Relaxed point defects in Nd3AlBeS7 (P63)

Each is one defect in a periodic cell, named by the atoms that it adds and removes. Nearby atoms may have rearranged, and its site needn't be the most stable one. Unless it was free, the lattice is the bulk crystal's, which may come from another functional.

P in place of one S atom (Al4Be4Nd12PS27, charge -1), loosely relaxed in r2SCAN:
48
Lattice="9.9501 0 0 4.9751 8.6171 0 0 0 12.0895" pbc="T T T"
Nd 12.228 6.537 0.013
Nd 8.132 7.334 0.013
Nd 9.508 3.373 0.104
Be 4.961 2.867 0.554
Al 9.933 0.069 1.234
S 6.801 3.613 1.294
S 3.428 4.109 1.329
S 4.673 0.924 1.351
S 9.96 5.803 1.48
S 13.359 7.448 2.586
S 6.755 7.848 2.601
P 9.693 1.969 2.692
Nd 2.669 2.092 3.033
Nd 5.422 5.256 3.016
Nd 6.822 1.347 3.054
Be 9.959 5.78 3.583
Al 9.939 0.089 4.176
S 8.09 5.077 4.321
S 11.502 4.55 4.382
S 10.263 7.723 4.388
S 4.969 2.893 4.495
S 5.204 6.778 5.607
S 8.155 0.749 5.706
S 1.554 1.165 5.689
Nd 9.473 3.367 5.977
Nd 12.22 6.542 6.083
Nd 8.142 7.319 6.064
Be 4.984 2.893 6.596
Al 9.954 0.014 7.21
S 4.675 0.933 7.391
S 6.832 3.618 7.359
S 3.468 4.143 7.398
S 9.947 5.726 7.505
S 9.717 1.905 8.646
S 13.411 7.466 8.656
S 6.739 7.87 8.663
Nd 6.809 1.313 9.064
Nd 2.698 2.106 9.064
Nd 5.457 5.246 9.116
Be 9.946 5.739 9.623
Al 9.949 0.011 10.243
S 11.475 4.507 10.418
S 8.102 5.026 10.402
S 10.259 7.697 10.4
S 4.98 2.854 10.529
S 8.18 0.76 11.647
S 1.539 1.159 11.626
S 5.209 6.743 11.691

P in place of one S atom (Al4Be4Nd12PS27, charge +1), loosely relaxed in r2SCAN:
48
Lattice="9.9501 0 0 4.9751 8.6171 0 0 0 12.0895" pbc="T T T"
Nd 9.493 3.408 0.002
Nd 12.227 6.573 0.018
Be 5.01 2.908 0.548
Al 5.114 8.589 1.086
S 4.823 0.906 1.299
S 6.837 3.646 1.302
S 3.451 4.152 1.346
S 9.919 5.821 1.399
S 13.516 7.778 2.606
S 6.808 7.894 2.606
Nd 2.818 1.959 2.893
P 9.792 2.257 2.982
Nd 5.447 5.316 2.989
Nd 6.803 1.454 3.123
Be 9.73 5.688 3.457
S 10.912 3.894 3.89
Al 10.001 0.154 4.297
S 7.958 5.063 4.366
S 10.415 7.457 4.37
S 4.877 2.938 4.467
S 5.21 6.799 5.648
S 8.098 0.708 5.806
S 1.562 1.187 5.806
Nd 9.292 3.298 6.119
Nd 8.18 7.335 6.055
Nd 12.253 6.577 6.274
Be 4.944 2.876 6.564
Al 0.044 0.015 7.27
S 3.413 4.145 7.31
S 4.685 0.921 7.366
S 6.762 3.609 7.352
S 9.935 5.686 7.484
S 9.702 1.918 8.729
S 13.422 7.463 8.724
S 6.758 7.888 8.747
Nd 2.685 2.13 9.023
Nd 6.788 1.332 9.095
Nd 5.442 5.247 9.106
Be 9.977 5.725 9.595
Al 0.026 0.042 10.26
S 8.108 5.032 10.342
S 10.313 7.697 10.347
S 11.516 4.529 10.41
S 4.946 2.872 10.521
S 8.252 0.783 11.718
S 1.575 1.207 11.727
S 5.247 6.729 11.719
Nd 8.18 7.362 12

P in place of one S atom (Al4Be4Nd12PS27, atomic moments summing to 0.6 μB), relaxed in r2SCAN:
48
Lattice="9.9501 0 0 4.9751 8.6171 0 0 0 12.0895" pbc="T T T"
Nd 9.482 3.389 0.01
Nd 12.236 6.551 0.002
Be 4.952 2.895 0.552
Al 0.105 0.044 1.14
S 4.667 0.944 1.35
S 6.802 3.613 1.299
S 3.416 4.131 1.359
S 9.97 5.773 1.455
S 13.437 7.617 2.589
S 6.783 7.874 2.612
P 9.631 1.938 2.718
Nd 5.461 5.28 2.999
Nd 6.743 1.362 3.094
Nd 2.71 2.067 3.055
Be 9.915 5.766 3.55
Al 9.978 0.074 4.25
S 11.409 4.46 4.319
S 8.072 5.063 4.326
S 10.268 7.693 4.371
S 4.937 2.93 4.504
S 5.213 6.755 5.627
S 8.149 0.719 5.728
S 1.554 1.177 5.712
Nd 9.419 3.356 6.042
Nd 12.221 6.506 6.063
Nd 8.14 7.319 6.074
Be 4.962 2.885 6.607
Al 14.919 8.616 7.236
S 4.669 0.928 7.385
S 6.813 3.613 7.358
S 3.447 4.135 7.386
S 9.958 5.732 7.5
S 9.71 1.906 8.668
S 13.402 7.452 8.671
S 6.736 7.869 8.676
Nd 6.796 1.313 9.069
Nd 2.702 2.095 9.056
Nd 5.45 5.242 9.104
Be 9.962 5.748 9.612
Al 9.958 0.015 10.236
S 11.491 4.514 10.405
S 8.107 5.038 10.372
S 10.28 7.705 10.396
S 4.964 2.865 10.529
S 1.563 1.168 11.636
S 8.213 0.768 11.676
S 5.232 6.737 11.698
Nd 8.166 7.33 12.086
